Relaxed structures: amorphous Hf62Ta27Zr11 oxide

A learned potential made each cell by melting and quenching, and DFT then relaxed it at 0 K.

A cell of the glass, with its volume free (Hf20O68Ta8Zr4), relaxed in r2SCAN+rVV10:
100
Lattice="10.6639 0 0 0 10.6639 0 0 0 10.6639" pbc="T T T"
O 1.568 2.546 0.179
O 0.384 4.958 0.164
O 5.244 6.114 0.193
O 9.546 10.057 0.156
O 6.579 0.512 0.408
Zr 5.4 2.144 0.363
O 1.9 10.182 0.461
O 4.038 8.378 0.647
O 3.808 3.585 0.72
O 6.389 3.931 0.827
O 8.614 1.755 1.425
Hf 10.317 3.007 1.353
O 4.104 1.034 1.562
O 2.747 5.813 1.58
O 6.557 8.679 1.636
O 1.626 7.986 1.695
Hf 0.347 9.694 1.695
Hf 0.516 6.167 1.841
O 9.741 7.845 1.891
Hf 4.965 4.802 2.023
O 0.618 1.219 2.089
Hf 2.576 2.327 2.176
Hf 5.554 10.466 2.261
O 9.63 4.777 2.369
Ta 3.424 7.582 2.429
O 1.181 3.766 2.589
O 6.348 1.73 2.679
O 4.919 6.589 2.89
O 4.041 9.382 2.914
O 9.383 10.386 3.05
Ta 8.141 1.239 3.239
Hf 8.32 8.407 3.229
O 3.996 3.393 3.252
O 9.584 2.394 3.631
O 7.62 6.603 3.61
O 1.164 9.773 3.584
O 6.211 4.248 3.66
O 0.843 6.103 3.794
O 7.061 10.056 3.77
O 2.477 1.242 3.879
Hf 0.447 0.912 4.269
Hf 10.375 4.378 4.255
O 2.813 7.866 4.276
O 4.875 0.586 4.376
Hf 5.295 2.629 4.65
Hf 3.074 10.07 4.598
Ta 7.053 5.455 4.959
O 9.154 8.248 5.011
O 7.368 1.682 5.087
O 0.779 2.847 5.09
O 8.558 4.203 5.2
O 5.453 6.406 5.588
Hf 1.743 6.817 5.596
Hf 6.275 10.434 5.73
O 9.851 0.343 5.881
O 1.687 0.045 5.998
O 2.402 4.966 5.975
O 10.544 5.819 6.012
O 4.451 9.393 6.049
O 3.842 3.059 6.112
O 6.166 3.911 6.259
O 7.891 6.366 6.468
O 0.724 8.237 6.566
Hf 4.326 5.093 6.746
Ta 9.472 7.293 6.672
O 6.778 8.791 6.736
Hf 1.552 3.325 6.834
O 5.69 1.211 6.885
Hf 8.097 2.838 6.946
O 3.4 7.03 6.881
Ta 5.148 7.906 7.207
Ta 0.245 10.137 7.158
O 10.096 3.237 7.31
O 2.413 1.887 7.867
O 9.435 8.938 7.912
Hf 4.464 2.226 7.997
O 5.649 6.155 8.09
O 8.115 1.313 8.2
O 8.006 4.309 8.393
O 1.304 4.438 8.517
O 3.949 4.24 8.589
O 9.664 6.493 8.568
O 2.174 9.569 8.613
O 0.168 0.608 8.652
Hf 9.987 4.466 8.974
O 4.915 8.509 8.98
O 6.005 2.864 9.2
Zr 1.956 0.925 9.647
Zr 6.402 4.919 9.578
O 2.654 6.64 9.598
O 4.025 1.195 9.652
O 7.356 9.091 9.73
Hf 9.129 8.115 9.8
Hf 8.424 0.891 10.124
O 9.519 2.813 10.124
Ta 2.318 8.424 10.082
Zr 2.507 4.754 10.184
O 0.461 8.062 10.246
O 7.591 6.688 10.285
Ta 6.028 7.959 10.567

A cell of the glass, with its volume free (Hf20O71Ta10Zr3), relaxed in r2SCAN+rVV10:
104
Lattice="10.922 0 0 0 10.922 0 0 0 10.922" pbc="T T T"
O 0.726 7.083 0.138
O 7.58 2.65 0.338
Zr 2.184 8.499 0.4
Ta 4.614 0.185 0.631
O 1.237 4.634 0.595
O 0.483 9.642 0.577
Hf 8.048 4.888 0.772
Hf 9.959 7.888 0.779
O 5.901 4.658 0.876
Hf 1.309 0.564 1.12
O 0.181 2.131 1.117
O 7.685 8.277 1.269
O 4.111 9.216 1.259
Ta 10.864 3.885 1.691
O 4.325 6.646 1.748
O 3.224 1.056 1.805
O 9.825 5.882 1.859
O 5.751 0.811 2.056
O 8.364 10.828 2.097
Hf 7.721 1.799 2.199
O 8.904 3.537 2.264
O 2.27 8.127 2.621
O 7.463 5.542 2.787
O 9.651 8.25 2.784
O 0.802 0.091 2.855
Zr 5.299 5.061 2.931
Ta 4.325 8.361 3.049
Ta 7.953 9.301 3.073
O 6.288 2.938 3.211
O 3.84 3.617 3.209
O 6.037 9.27 3.194
O 0.709 3.825 3.39
Hf 4.421 1.595 3.56
Ta 9.051 6.4 3.642
O 5.301 6.901 3.879
O 3.731 10.392 3.939
O 2.574 5.758 4.01
O 8.536 1.833 4.119
O 10.859 6.579 4.438
Ta 1.647 7.533 4.438
O 2.558 1.957 4.456
Ta 2.292 3.96 4.527
O 7.916 7.66 4.488
Hf 1.517 0.149 4.67
Zr 7.592 3.672 4.693
O 8.491 10.081 4.765
O 5.925 4.821 4.926
O 0.915 9.159 4.913
O 9.061 5.045 5.04
O 3.554 8.159 4.951
O 5.207 1.026 5.409
O 0.077 1.129 5.639
Hf 8.961 0.902 5.903
Hf 4.39 9.958 5.926
O 3.561 4.116 5.963
Hf 5.323 6.571 5.972
O 0.877 4.037 6.08
O 5.955 8.559 6.137
O 7.409 2.487 6.245
O 1.574 6.865 6.288
O 2.624 10.896 6.381
Hf 10.662 5.862 6.55
Hf 8.018 8.822 6.454
O 9.163 7.184 6.811
O 7.298 10.869 6.865
O 6.732 5.973 7.149
O 9.606 10.019 7.233
Ta 6.112 1.387 7.274
Hf 0.684 2.329 7.33
O 4.005 6.167 7.435
O 9.563 2.037 7.506
O 3.496 8.867 7.552
O 4.744 0.176 7.863
O 2.642 2.51 7.944
O 5.269 3.096 7.914
Ta 3.572 4.128 7.875
O 9.621 4.898 8.075
Hf 2.324 7.271 8.147
O 0.956 0.549 8.37
O 0.309 6.743 8.411
Hf 2.758 10.581 8.404
Hf 8.114 6.21 8.483
O 7.574 8.352 8.456
O 2.106 5.121 8.704
O 7.186 1.829 8.861
O 1.429 9.044 9.049
Hf 10.481 10.143 8.993
O 0.251 3.177 9.085
Hf 9.149 2.543 9.445
O 7.437 4.573 9.603
O 4.384 4.478 9.72
Hf 0.324 5.148 9.719
Hf 5.983 3.163 9.946
O 9.771 0.8 9.99
O 3.259 7.329 10.052
O 6.229 7.097 10.166
Ta 7.253 8.711 10.34
O 9.174 9.143 10.271
O 4.753 1.64 10.421
O 8.831 6.574 10.495
O 6.09 10.138 10.563
O 2.837 10.622 10.571
O 9.725 4.104 10.82
Hf 4.684 6.127 10.783

A cell of the glass, with its volume free (Hf20O68Ta8Zr4), relaxed in r2SCAN+rVV10:
100
Lattice="10.6762 0 0 0 10.6762 0 0 0 10.6762" pbc="T T T"
Hf 9.653 9.907 0.007
O 3.228 5.958 0.231
O 9.212 7.697 0.238
O 8.14 3.187 0.348
O 5.481 4.664 0.299
O 10.171 1.307 0.425
O 5.693 7.243 0.42
Ta 9.16 5.936 0.82
Hf 1.582 1.951 0.925
O 0.715 6.41 0.959
O 3.362 8.431 0.986
O 2.275 3.832 1.056
Hf 5.705 8.986 1.314
O 2.36 0.221 1.577
Hf 4.127 4.447 1.712
O 7.597 0.845 1.763
Ta 2.229 7.131 1.849
O 4.524 2.581 1.899
Hf 9.086 2.304 2.007
O 9.899 9.762 1.975
O 7.81 6.073 2.113
O 9.707 4.529 2.517
O 7.26 8.919 2.544
O 4.904 10.57 2.522
O 0.408 2.216 2.562
Hf 5.98 1.58 2.772
O 3.368 6.004 2.894
O 4.926 8.088 3.14
O 2.15 8.526 3.211
O 7.533 3.002 3.276
O 5.575 4.938 3.342
Ta 8.611 9.84 3.349
O 0.929 6.543 3.543
Zr 3.159 10.278 3.484
O 9.242 1.052 3.697
Hf 7.664 5.004 3.793
O 2.617 1.467 3.98
O 1.878 3.882 4.005
O 9.553 8.203 4.025
Ta 0.282 4.834 4.103
Ta 4.954 6.61 4.175
O 6.708 0.679 4.453
Hf 0.522 1.529 4.53
O 4.972 2.322 4.649
O 1.026 10.241 4.582
O 6.802 6.744 4.801
Hf 0.768 8.287 4.791
O 9.923 3.315 4.874
O 9.21 5.84 4.931
Hf 8.106 1.998 5.273
Ta 3.252 2.91 5.268
O 8.317 9.744 5.318
O 4.145 9.919 5.413
O 3.592 4.695 5.742
O 7.649 3.923 5.759
O 4.256 7.094 5.828
Hf 8.394 7.726 5.801
O 0.654 5.312 6.045
Hf 5.331 0.745 6.077
O 9.757 1.17 6.069
O 1.541 2.361 6.08
O 1.991 7.873 6.469
O 10.282 8.623 6.526
Zr 9.313 4.617 6.803
O 3.777 1.905 6.9
O 7.198 1.094 6.961
Hf 2.414 5.798 6.993
Zr 4.222 8.544 7.277
Hf 9.171 10.373 7.251
O 7.635 8.884 7.427
O 8.636 6.467 7.479
O 10.485 3.197 7.762
O 5.253 10.252 7.757
O 0.564 0.299 8.005
Hf 1.723 1.989 8.086
O 2.384 4.248 8.319
Hf 0.893 8.543 8.27
O 8.143 3.678 8.389
O 3.571 6.787 8.379
O 5.66 4.928 8.538
O 2.824 9.292 8.515
O 5.819 7.657 8.602
O 1.003 6.561 8.67
O 9.61 8.912 8.847
O 8.648 0.691 9.112
Hf 7.891 7.664 9.105
Hf 6.516 0.199 9.181
Hf 9.587 2.632 9.487
O 6.06 2.1 9.564
Ta 6.75 3.83 9.69
Ta 4.889 6.271 9.683
O 2.692 1.241 9.808
O 0.934 2.832 9.84
Zr 1.43 4.959 10.017
O 7.793 5.764 10.079
O 10.101 4.622 10.335
O 0.934 9.35 10.29
O 7.435 9.41 10.35
Hf 2.926 10.048 10.43
O 5.011 10.222 10.469

A cell of the glass, with its volume free (Hf20O66Ta8Zr3), relaxed in r2SCAN+rVV10:
97
Lattice="10.5637 0 0 0 10.5637 0 0 0 10.5637" pbc="T T T"
O 8.071 1.723 0.157
O 4.99 1.914 0.217
O 2.734 4.824 0.184
Hf 7.542 3.717 0.251
O 0.362 7.638 0.275
Hf 1.16 3.538 0.792
O 0.276 1.725 0.919
Hf 9.481 6.303 0.98
Hf 2.155 6.854 1
O 7.56 5.632 1.111
O 4.289 6.499 1.123
O 2.615 8.865 1.439
O 2.654 2.397 1.539
O 6.345 7.918 1.51
O 6.023 3.845 1.641
O 0.694 5.429 1.554
Zr 1.806 0.43 1.78
Hf 4.568 9.062 1.847
Hf 8.95 1.353 1.984
O 8.819 3.409 2.07
Hf 4.617 2.381 2.175
Hf 5.852 5.827 2.231
O 4.032 0.335 2.279
O 10.346 10.362 2.404
O 6.999 1.162 2.596
O 9.398 7.449 2.556
O 0.766 3.425 3.007
O 4.004 4.247 3.022
O 2.305 6.739 3.08
Hf 2.098 4.764 3.735
O 4.614 8.134 3.65
Hf 9.952 8.893 3.735
O 1.951 0.973 3.862
Hf 9.627 3.891 4.006
O 5.095 2.177 4.145
O 9.038 1.872 4.179
O 6.022 5.587 4.22
O 1.522 8.919 4.157
O 8.436 5.412 4.333
O 8.232 9.857 4.267
Hf 6.896 1.278 4.591
O 0.437 5.395 4.726
Ta 3.107 7.615 4.671
Hf 4.798 4.046 5.03
O 3.514 5.809 5.014
O 2.637 3.592 5.29
O 10.469 10.26 5.445
Ta 1.841 10.523 5.365
O 9.348 7.777 5.544
O 3.496 9.605 5.613
O 6.024 10.264 5.582
O 6.837 3.088 5.674
Ta 7.361 5.989 5.767
O 6.725 7.776 6.032
Hf 9.832 1.503 6.104
O 9.743 3.451 6.114
O 1.723 7.427 6.164
Hf 8.124 9.297 6.202
Hf 0.022 6.367 6.446
O 8.014 0.842 6.586
O 1.323 1.63 6.606
O 5.967 5.17 6.734
O 4.135 7.528 6.678
O 4.458 3.013 6.801
Ta 5.219 9.071 6.804
O 8.716 5.612 7.157
Hf 2.522 3.406 7.279
O 0.88 4.84 7.495
Hf 6.221 3.342 7.647
O 1.627 10.005 7.595
Zr 2.483 8.139 7.921
O 9.253 9.608 7.88
O 3.489 4.999 8.129
O 6.741 9.33 8.055
O 0.354 7.587 8.204
O 4.089 9.608 8.24
O 3.156 1.648 8.345
O 9.926 1.575 8.267
Hf 9.911 3.795 8.321
O 6.001 1.335 8.437
O 7.968 3.122 8.649
Zr 8.004 0.708 8.848
Ta 1.315 0.908 8.827
O 1.176 2.953 9.166
O 5.534 6.981 9.267
Ta 4.462 0.71 9.529
O 5.787 4.291 9.548
Ta 9.908 8.653 9.452
O 2.868 7.191 9.611
Ta 4.275 5.586 9.674
O 8.556 7.287 9.915
O 0.377 10.176 9.935
Hf 6.73 8.293 10.144
O 9.595 4.479 10.22
O 8.279 9.752 10.22
O 2.611 0.442 10.301
O 5.276 9.76 10.534

A cell of the glass, with its volume free (Hf19O66Ta8Zr4), relaxed in r2SCAN+rVV10:
97
Lattice="10.8706 0 0 0 10.8706 0 0 0 10.8706" pbc="T T T"
Zr 4.347 6.626 0.029
O 0.035 8.143 0.086
Hf 10.555 4.018 0.177
O 1.888 10.085 0.447
O 2.49 7.449 0.489
O 8.696 4.929 0.772
O 2.099 2.67 0.989
O 5.133 8.198 0.962
Hf 8.614 0.516 1.105
O 9.863 2.408 1.109
O 3.727 5.15 1.073
O 0.769 5.285 1.21
O 6.614 -0.001 1.267
O 4.08 0.473 1.362
Hf 1.985 0.751 1.684
O 8.619 9.312 1.661
Hf 0.769 7.294 1.804
O 6.314 2.988 2.086
Hf 5.144 9.748 2.142
O 0.007 0.517 2.327
Hf 2.386 4.493 2.396
Hf 7.482 4.671 2.457
O 7.21 6.637 2.582
O 9.902 7.063 2.778
O 8.41 1.229 2.997
Ta 8.381 8.086 3.045
O 1.179 8.82 3.079
Ta 10.16 2.411 3.19
O 0.893 3.35 3.211
O 2.135 6.362 3.219
O 3.816 3.396 3.269
O 8.993 3.913 3.406
O 6.57 9.218 3.593
O 3.835 9.34 3.64
O 5.404 0.649 3.73
O 2.206 0.715 3.669
Ta 5.457 2.699 3.74
O 9.189 9.643 4.221
Hf 7.384 0.195 4.338
O 6.394 4.291 4.325
Zr 0.348 10.401 4.291
Hf 2.545 7.97 4.454
O 10.428 1.434 4.735
Hf 3.583 0.088 5.02
O 4.623 7.248 4.958
O 6.932 1.966 5.215
O 7.867 7.599 5.152
O 4.175 2.091 5.429
O 2.012 9.726 5.396
O 0.084 7.9 5.559
Ta 6.108 8.363 5.577
O 2.983 4.763 5.785
O 7.318 9.955 6.01
O 4.83 9.829 6.244
Zr 7.171 3.661 6.334
Hf 9.192 8.917 6.309
O 10.541 10.405 6.324
O 2.52 7.29 6.439
Ta 2.958 3.097 6.474
O 9.049 3.994 6.47
O 1.166 2.536 6.809
O 5.32 4.492 6.828
Zr 4.259 6.231 6.834
O 0.558 5.2 6.903
O 2.873 0.576 7.094
Ta 0.693 6.988 7.163
O 5.9 7.479 7.188
Hf 0.765 0.558 7.722
Hf 10.476 3.656 7.757
O 9.803 7.611 7.852
O 6.792 2.513 8.033
O 9.831 1.698 8.081
O 8.594 9.867 8.063
O 3.562 3.341 8.224
Hf 4.367 10.433 8.22
O 7.237 5.101 8.329
Hf 8.042 0.874 8.761
O 0.596 9.603 8.753
Hf 5.494 4.143 8.937
O 4.305 5.88 8.907
O 1.445 7.112 8.888
O 3.568 8.89 9.134
O 6.136 10.864 9.107
O 9.562 4.673 9.346
O 1.319 1.176 9.487
O 0.973 3.735 9.498
O 3.831 0.85 9.627
Hf 9.569 8.862 9.56
Hf 2.624 2.555 9.906
Ta 7.966 5.701 9.964
Ta 1.845 8.723 10.021
O 8.138 7.522 10.059
O 9.301 10.747 10.217
O 4.777 3.007 10.443
O 7.556 1.712 10.554
O 6.215 5.338 10.668
Hf 5.518 1.175 10.812

A cell of the glass, with its volume free (Hf20O71Ta10Zr3), relaxed in r2SCAN+rVV10:
104
Lattice="11.039 0 0 0 11.039 0 0 0 11.039" pbc="T T T"
O 5.693 7.604 0.089
O 3.94 5.27 0.308
O 1.137 3.704 0.508
Hf 1.861 5.56 0.615
O 1.01 9.763 0.607
O 5.426 0.645 0.699
O 6.208 3.725 0.726
O 9.501 7.853 0.77
Hf 7.378 0.141 0.944
O 3.738 2.543 1.114
O 4.033 9.497 1.07
O 9.518 0.485 1.593
O 1.559 1.236 1.699
Hf 7.574 4.918 1.699
O 9.007 3.634 1.773
O 6.749 9.512 1.783
Hf 3.63 0.409 1.875
Ta 5.336 8.232 1.896
O 0.397 6.209 2.039
Hf 4.563 4.341 2.058
O 5.659 6.242 2.248
Hf 0.329 10.725 2.176
O 7.297 1.498 2.453
O 2.638 4.987 2.52
Zr 9.942 7.352 2.75
Hf 9.24 2.069 2.932
O 8.159 6.459 2.925
O 3.662 7.914 2.929
O 2.274 10.2 3.031
O 4.869 0.516 3.333
O 6.451 4.171 3.287
O 10.459 9.22 3.338
O 4.25 3.08 3.744
Zr 0.99 5.094 3.732
O 10.842 3.407 3.785
O 6.071 8.328 3.837
O 10.762 0.856 3.967
Hf 6.043 1.993 3.98
Hf 6.438 6.334 4.291
Ta 2.594 8.669 4.286
O 10.37 6.183 4.462
O 8.097 2.296 4.618
O 1.643 7.026 4.602
O 4.659 5.793 4.889
O 8.337 10.223 4.904
O 1.154 9.738 5.247
Ta 10.318 10.182 5.28
O 1.819 4.024 5.407
Hf 6.609 9.537 5.44
Hf 0.3 2.359 5.47
Hf 3.989 4.081 5.502
O 5.856 0.458 5.618
O 3.937 8.841 5.598
O 7.497 5.246 5.673
O 5.751 2.945 5.958
O 7.044 7.604 5.998
Hf 11.025 6.948 6.241
O 9.958 8.625 6.217
Hf 7.878 3.359 6.298
O 10.438 0.646 6.467
O 9.891 3.23 6.456
O 3.297 2.446 6.676
Ta 4.66 1.202 6.946
O 1.53 7.892 7.112
O 3.432 10.924 7.109
O 9.477 6.249 7.311
Ta 7.641 6.388 7.389
O 0.888 2.346 7.503
O 3.848 4.75 7.477
O 0.904 5.555 7.606
Hf 3.203 8.981 7.559
O 6.622 9.756 7.581
O 8.03 1.92 7.705
Hf 2.103 3.875 7.963
O 7.595 4.561 8.039
Ta 10.174 1.783 8.317
O 5.891 6.676 8.415
O 3.363 7.151 8.529
O 5.428 1.145 8.647
Hf 7.449 0.251 8.69
O 9.418 0.152 8.892
Ta 1.409 6.977 8.954
O 8.082 7.559 9.025
O 10.73 7.932 9.041
O 1.797 9.406 8.978
Hf 4.428 5.52 9.312
O 4.333 9.331 9.305
O 9.566 3.206 9.363
O 5.619 3.845 9.386
Hf 6.169 8.5 9.44
O 3.008 2.724 9.549
O 2.306 5.191 9.564
O 0.41 1.491 9.853
Hf 7.68 3.668 9.852
Ta 9.565 6.972 10.202
O 7.255 10.012 10.243
O 7.298 1.678 10.358
O 0.11 5.92 10.355
Zr 4.987 2.197 10.514
Ta 2.607 9.481 10.658
O 2.987 0.386 10.773
O 8.261 5.421 10.781
O 2.19 7.502 10.83
Ta 1.764 2.073 10.949
